Relaxed point defects in Cu3Al (Fm-3m)

Each is one defect in a periodic cell, named by the atoms that it adds and removes. Nearby atoms may have rearranged, and its site needn't be the most stable one. Unless it was free, the lattice is the bulk crystal's, which may come from another functional.

Mg in place of one Al atom (Al15Cu48Mg), relaxed in r2SCAN:
64
Lattice="-5.7816 5.7816 -5.7816 5.7816 5.7816 -5.7816 5.7816 -5.7816 -5.7816" pbc="T T T"
Al 5.78 5.78 -14.454
Cu 4.336 4.336 -13.01
Al 8.672 0.002 -11.561
Cu 2.891 2.891 -11.558
Al 5.783 2.891 -11.565
Al 2.891 5.783 -11.565
Al 0.002 8.672 -11.561
Cu 1.414 1.414 -10.15
Cu 4.368 1.414 -10.15
Cu 7.229 1.446 -10.117
Cu 1.414 4.368 -10.15
Cu 4.368 4.368 -10.15
Cu 1.446 7.229 -10.117
Cu 2.891 0.005 -8.672
Al 5.783 -0.002 -8.672
Cu 8.672 0 -8.672
Cu 0.005 2.891 -8.672
Mg 2.891 2.891 -8.672
Cu 5.777 2.891 -8.672
Al -0.002 5.783 -8.672
Cu 2.891 5.777 -8.672
Cu 0 8.672 -8.672
Cu 1.446 -1.447 -7.227
Cu 4.336 -1.447 -7.227
Cu 7.227 -1.446 -7.229
Cu -1.447 1.446 -7.227
Cu 1.414 1.414 -7.195
Cu 4.368 1.414 -7.195
Cu 7.229 1.446 -7.227
Cu -1.447 4.336 -7.227
Cu 1.414 4.368 -7.195
Cu 4.368 4.368 -7.195
Cu -1.446 7.227 -7.229
Cu 1.446 7.229 -7.227
Cu 2.891 -2.891 -5.782
Al 5.78 -2.891 -5.783
Cu 0 0 -5.782
Al 2.891 -0.002 -5.78
Cu 5.782 0 -5.782
Cu -2.891 2.891 -5.782
Al -0.002 2.891 -5.78
Cu 2.891 2.891 -5.786
Al -2.891 5.78 -5.783
Cu 0 5.782 -5.782
Cu 4.335 -4.336 -4.336
Cu 1.447 -1.446 -4.336
Cu 4.335 -1.446 -4.336
Cu -1.446 1.447 -4.336
Cu 1.446 1.446 -4.335
Cu 4.336 1.446 -4.335
Cu -4.336 4.335 -4.336
Cu -1.446 4.335 -4.336
Cu 1.446 4.336 -4.335
Cu 4.336 4.336 -4.335
Al 2.891 -2.891 -2.891
Al 0.002 0.002 -2.891
Cu 2.891 0 -2.891
Al -2.891 2.891 -2.891
Cu 0 2.891 -2.891
Al 2.891 2.891 -2.891
Cu 1.447 -1.446 -1.446
Cu -1.446 1.447 -1.446
Cu 1.446 1.446 -1.447
Cu 0 0 0
